Relaxed structures from a DFT study of these cases:
- a 2-atom Mo cluster on fluorinated α-Al2O3(0001), with 15.3 bridging F per nm²
- a single Mo adatom on fluorinated α-Al2O3(0001), with 15.3 bridging F per nm²
- a 3-atom Mo cluster on fluorinated α-Al2O3(0001), with 15.3 bridging F per nm²
- a 4-atom Mo cluster on fluorinated α-Al2O3(0001), with 15.3 bridging F per nm²
- a 5-atom Mo cluster on fluorinated α-Al2O3(0001), with 15.3 bridging F per nm²
- a 6-atom Mo cluster on fluorinated α-Al2O3(0001), with 15.3 bridging F per nm²

They can include metastable forms and reference structures, such as a clean host or a free molecule. Learned potentials proposed many of the starting structures, and made any amorphous part.

A slab (Al42F42Mo6O42), relaxed in r2SCAN+rVV10 with the first 28 atoms held:
132
Lattice="12.5758 0 0 -6.2879 10.891 0 0 0 24.8" pbc="T T F"
F 10.911 0.64 2
F 1.388 1.123 2
F 3.873 1.349 2
F 6.419 2.195 2
F 9.472 2.679 2
F -0.618 2.905 2
F 1.928 3.751 2
F 4.981 4.235 2
F 7.466 4.461 2
F -2.564 5.307 2
F 0.489 5.791 2
F 2.975 6.017 2
F 5.521 6.863 2
F -4.002 7.347 2
F -1.516 7.573 2
F 1.03 8.419 2
F 4.082 8.903 2
F 6.568 9.129 2
F -3.462 9.975 2
F -0.409 10.458 2
F 2.077 10.684 2
Al 5.39 1.037 2.824
Al 0.899 2.593 2.824
Al 8.984 4.149 2.824
Al 4.492 5.705 2.824
Al 0.001 7.261 2.824
Al -4.49 8.817 2.824
Al 3.594 10.373 2.824
Al 2.696 0.519 3.152
Al 10.781 2.075 3.152
Al 6.288 3.63 3.151
Al 1.797 5.187 3.152
Al -2.693 6.742 3.153
Al 5.39 8.299 3.151
Al 0.899 9.853 3.152
O 4.28 0.075 4.066
O 6.778 0.555 4.065
O 9.605 0.925 4.066
O -0.211 1.633 4.066
O 2.287 2.111 4.066
O 5.113 2.479 4.065
O 7.872 3.19 4.069
O 10.37 3.668 4.066
O 0.623 4.035 4.067
O 3.382 4.744 4.065
O 5.881 5.224 4.066
O 8.705 5.59 4.07
O -1.11 6.3 4.066
O 1.389 6.78 4.066
O 4.216 7.147 4.066
O 6.974 7.857 4.066
O -3.103 8.335 4.066
O -0.276 8.703 4.066
O 2.483 9.413 4.066
O 4.982 9.892 4.065
O -4.766 10.259 4.066
Al 0.001 0.001 4.881
Al 8.086 1.554 4.88
Al 3.594 3.112 4.881
Al -0.897 4.668 4.883
Al 7.185 6.227 4.88
Al 2.696 7.781 4.884
Al -1.795 9.333 4.883
Al 5.388 1.032 5.423
Al 0.899 2.593 5.427
Al 8.984 4.15 5.429
Al 4.491 5.707 5.423
Al 0.003 7.261 5.427
Al -4.489 8.818 5.425
Al 3.594 10.374 5.426
O 8.363 0.115 6.243
O 11.188 0.484 6.242
O 1.112 0.96 6.242
O 3.871 1.667 6.242
O 6.699 2.032 6.234
O 9.196 2.518 6.244
O -0.621 3.224 6.243
O 2.208 3.594 6.243
O 4.709 4.072 6.237
O -2.285 5.149 6.244
O 0.214 5.627 6.24
O 2.972 6.338 6.238
O 5.804 6.703 6.243
O 8.302 7.184 6.241
O -1.517 7.892 6.243
O 1.309 8.264 6.242
O 3.807 8.743 6.239
O 6.565 9.45 6.238
O -3.183 9.816 6.242
O -0.684 10.295 6.243
O 7.458 4.781 6.257
Al 6.288 3.614 7.136
Al 2.694 0.515 7.166
Al 10.781 2.076 7.166
Al 1.798 5.19 7.163
Al -2.689 6.741 7.168
Al 5.391 8.303 7.157
Al 0.901 9.855 7.166
Al 0 0.001 7.478
Al 8.087 1.557 7.48
Al 3.589 3.103 7.48
Al -0.892 4.666 7.481
Al 7.198 6.236 7.478
Al 2.696 7.78 7.484
Al -1.794 9.335 7.48
F 7.055 0.405 8.311
F 9.599 1.247 8.316
F -0.485 1.469 8.313
F 2.558 1.953 8.31
F 5.117 2.8 8.297
F 7.592 3.036 8.3
F -1.923 3.514 8.314
F 0.627 4.35 8.307
F 3.136 4.595 8.295
F 6.126 5.086 8.333
F 8.703 5.906 8.311
F -1.378 6.135 8.313
F 1.66 6.625 8.306
F 4.223 7.454 8.289
F 6.709 7.704 8.304
F -2.823 8.178 8.312
F -0.279 9.022 8.313
F 2.213 9.252 8.312
F 5.258 9.737 8.31
F -4.775 10.573 8.312
F -2.282 10.803 8.312
Mo 5.074 5.193 10.566
Mo 5.522 6.875 12.075
Mo 3.187 6.121 12.258
Mo 6.058 4.162 12.383
Mo 3.603 4.017 12.495
Mo 5.181 5.593 13.961

A slab (Al42F42Mo6O42), relaxed in PBEsol with the first 28 atoms held:
132
Lattice="12.5758 0 0 -6.2879 10.891 0 0 0 24.8" pbc="T T F"
F 10.911 0.64 2
F 1.388 1.123 2
F 3.873 1.349 2
F 6.419 2.195 2
F 9.472 2.679 2
F -0.618 2.905 2
F 1.928 3.751 2
F 4.981 4.235 2
F 7.466 4.461 2
F -2.564 5.307 2
F 0.489 5.791 2
F 2.975 6.017 2
F 5.521 6.863 2
F -4.002 7.347 2
F -1.516 7.573 2
F 1.03 8.419 2
F 4.082 8.903 2
F 6.568 9.129 2
F -3.462 9.975 2
F -0.409 10.458 2
F 2.077 10.684 2
Al 5.39 1.037 2.824
Al 0.899 2.593 2.824
Al 8.984 4.149 2.824
Al 4.492 5.705 2.824
Al 0.001 7.261 2.824
Al -4.49 8.817 2.824
Al 3.594 10.373 2.824
Al 2.695 0.519 3.168
Al 10.781 2.074 3.168
Al 6.289 3.63 3.167
Al 1.798 5.187 3.168
Al -2.694 6.743 3.168
Al 5.39 8.299 3.168
Al 0.899 9.854 3.167
O 4.28 0.078 4.08
O 6.777 0.556 4.077
O 9.606 0.923 4.078
O -0.21 1.634 4.079
O 2.285 2.112 4.082
O 5.114 2.481 4.082
O 7.873 3.19 4.081
O 10.371 3.668 4.078
O 0.625 4.035 4.081
O 3.383 4.744 4.082
O 5.879 5.222 4.083
O 8.706 5.59 4.081
O -1.11 6.301 4.078
O 1.388 6.78 4.079
O 4.217 7.145 4.081
O 6.974 7.856 4.08
O -3.105 8.335 4.079
O -0.276 8.703 4.079
O 2.484 9.413 4.078
O 4.981 9.892 4.078
O -4.767 10.258 4.079
Al 0.001 0 4.905
Al 8.087 1.553 4.902
Al 3.593 3.111 4.909
Al -0.898 4.668 4.902
Al 7.187 6.226 4.903
Al 2.696 7.782 4.906
Al -1.797 9.335 4.905
Al 5.39 1.033 5.437
Al 0.899 2.592 5.441
Al 8.985 4.148 5.44
Al 4.492 5.707 5.439
Al 0 7.265 5.436
Al -4.491 8.818 5.439
Al 3.596 10.372 5.439
O 8.361 0.112 6.262
O 11.191 0.485 6.262
O 1.113 0.959 6.263
O 3.87 1.671 6.265
O 6.704 2.034 6.256
O 9.199 2.515 6.263
O -0.622 3.227 6.264
O 2.212 3.596 6.271
O 4.705 4.079 6.281
O 7.459 4.782 6.273
O -2.286 5.151 6.263
O 0.209 5.628 6.258
O 2.969 6.335 6.264
O 5.803 6.699 6.274
O 8.302 7.182 6.261
O -1.52 7.893 6.262
O 1.309 8.261 6.265
O 3.807 8.738 6.26
O 6.563 9.448 6.262
O -3.182 9.818 6.263
O -0.684 10.294 6.263
Al 2.694 0.515 7.192
Al 10.782 2.073 7.192
Al 6.299 3.616 7.166
Al 1.784 5.191 7.167
Al -2.689 6.745 7.19
Al 5.391 8.301 7.195
Al 0.899 9.853 7.192
Al 0.001 0.001 7.509
Al 8.092 1.549 7.507
Al 3.598 3.101 7.523
Al -0.904 4.666 7.508
Al 7.197 6.237 7.508
Al 2.697 7.783 7.514
Al -1.795 9.337 7.509
F 7.052 0.401 8.346
F 9.607 1.236 8.349
F -0.481 1.474 8.348
F 2.553 1.951 8.347
F 5.137 2.781 8.33
F 7.607 3.029 8.34
F -1.932 3.51 8.35
F 0.617 4.355 8.345
F 8.709 5.907 8.348
F -1.379 6.141 8.347
F 1.661 6.618 8.347
F 4.218 7.466 8.337
F 6.711 7.705 8.345
F -2.829 8.18 8.347
F -0.278 9.018 8.348
F 2.21 9.256 8.348
F 5.254 9.741 8.348
F -4.77 10.57 8.347
F -2.281 10.808 8.347
F 3.083 4.584 8.371
F 6.185 5.056 8.399
Mo 5.519 4.767 10.866
Mo 3.378 4.96 10.993
Mo 4.669 6.715 12.513
Mo 4.377 3.337 12.845
Mo 5.963 4.956 13.259
Mo 3.223 5.216 13.462

A slab (Al42F42Mo6O42), relaxed in rev-vdW-DF2 with the first 28 atoms held:
132
Lattice="12.5758 0 0 -6.2879 10.891 0 0 0 24.8" pbc="T T F"
F 10.911 0.64 2
F 1.388 1.123 2
F 3.873 1.349 2
F 6.419 2.195 2
F 9.472 2.679 2
F -0.618 2.905 2
F 1.928 3.751 2
F 4.981 4.235 2
F 7.466 4.461 2
F -2.564 5.307 2
F 0.489 5.791 2
F 2.975 6.017 2
F 5.521 6.863 2
F -4.002 7.347 2
F -1.516 7.573 2
F 1.03 8.419 2
F 4.082 8.903 2
F 6.568 9.129 2
F -3.462 9.975 2
F -0.409 10.458 2
F 2.077 10.684 2
Al 5.39 1.037 2.824
Al 0.899 2.593 2.824
Al 8.984 4.149 2.824
Al 4.492 5.705 2.824
Al 0.001 7.261 2.824
Al -4.49 8.817 2.824
Al 3.594 10.373 2.824
Al 2.695 0.518 3.176
Al 10.781 2.074 3.176
Al 6.289 3.63 3.176
Al 1.797 5.187 3.176
Al -2.694 6.743 3.176
Al 5.39 8.299 3.176
Al 0.9 9.854 3.175
O 4.28 0.077 4.09
O 6.778 0.555 4.088
O 9.606 0.924 4.089
O -0.211 1.633 4.09
O 2.287 2.112 4.091
O 5.114 2.482 4.092
O 7.873 3.189 4.091
O 10.371 3.667 4.09
O 0.624 4.036 4.091
O 3.382 4.743 4.092
O 5.88 5.222 4.093
O 8.706 5.591 4.091
O -1.111 6.3 4.088
O 1.39 6.78 4.09
O 4.217 7.146 4.092
O 6.973 7.856 4.09
O -3.103 8.335 4.089
O -0.276 8.704 4.09
O 2.482 9.412 4.088
O 4.982 9.892 4.088
O -4.767 10.259 4.089
Al 0.001 0 4.919
Al 8.087 1.554 4.917
Al 3.593 3.111 4.918
Al -0.898 4.668 4.917
Al 7.187 6.225 4.917
Al 2.696 7.783 4.921
Al -1.796 9.335 4.92
Al 5.391 1.033 5.455
Al 0.899 2.592 5.458
Al 8.985 4.148 5.458
Al 4.493 5.708 5.457
Al 0 7.265 5.454
Al -4.49 8.818 5.457
Al 3.595 10.373 5.457
O 8.36 0.111 6.285
O 11.19 0.486 6.284
O 1.116 0.96 6.285
O 3.87 1.669 6.285
O 6.702 2.036 6.278
O 9.2 2.515 6.286
O -0.623 3.224 6.285
O 2.211 3.598 6.289
O 4.708 4.079 6.3
O 7.459 4.78 6.293
O -2.286 5.152 6.285
O 0.21 5.628 6.278
O 2.97 6.332 6.286
O 5.803 6.702 6.293
O 8.305 7.183 6.282
O -1.521 7.892 6.284
O 1.309 8.261 6.287
O 3.809 8.739 6.279
O 6.562 9.449 6.282
O -3.183 9.82 6.285
O -0.681 10.293 6.285
Al 2.695 0.515 7.218
Al 10.782 2.074 7.217
Al 6.298 3.617 7.192
Al 1.783 5.191 7.19
Al -2.689 6.745 7.216
Al 5.391 8.302 7.216
Al 0.9 9.852 7.218
Al 0.002 0.001 7.539
Al 8.091 1.549 7.539
Al 3.599 3.099 7.543
Al -0.904 4.666 7.539
Al 7.198 6.239 7.538
Al 2.697 7.781 7.546
Al -1.794 9.336 7.541
F 7.039 0.406 8.376
F 9.608 1.224 8.379
F -0.471 1.483 8.377
F 2.547 1.959 8.377
F 5.133 2.778 8.363
F 7.614 3.035 8.373
F -1.944 3.515 8.38
F 0.622 4.339 8.372
F 3.098 4.583 8.402
F 6.173 5.066 8.421
F 8.712 5.894 8.377
F -1.367 6.149 8.376
F 1.649 6.618 8.374
F 4.224 7.451 8.359
F 6.724 7.718 8.369
F -2.839 8.184 8.377
F -0.276 9.005 8.378
F 2.222 9.262 8.378
F 5.242 9.746 8.377
F -4.768 10.559 8.378
F -2.269 10.817 8.377
Mo 5.531 4.917 10.937
Mo 3.376 5.06 11
Mo 4.604 7.102 12.246
Mo 4.397 3.793 13.155
Mo 5.934 5.516 13.3
Mo 3.161 5.721 13.405
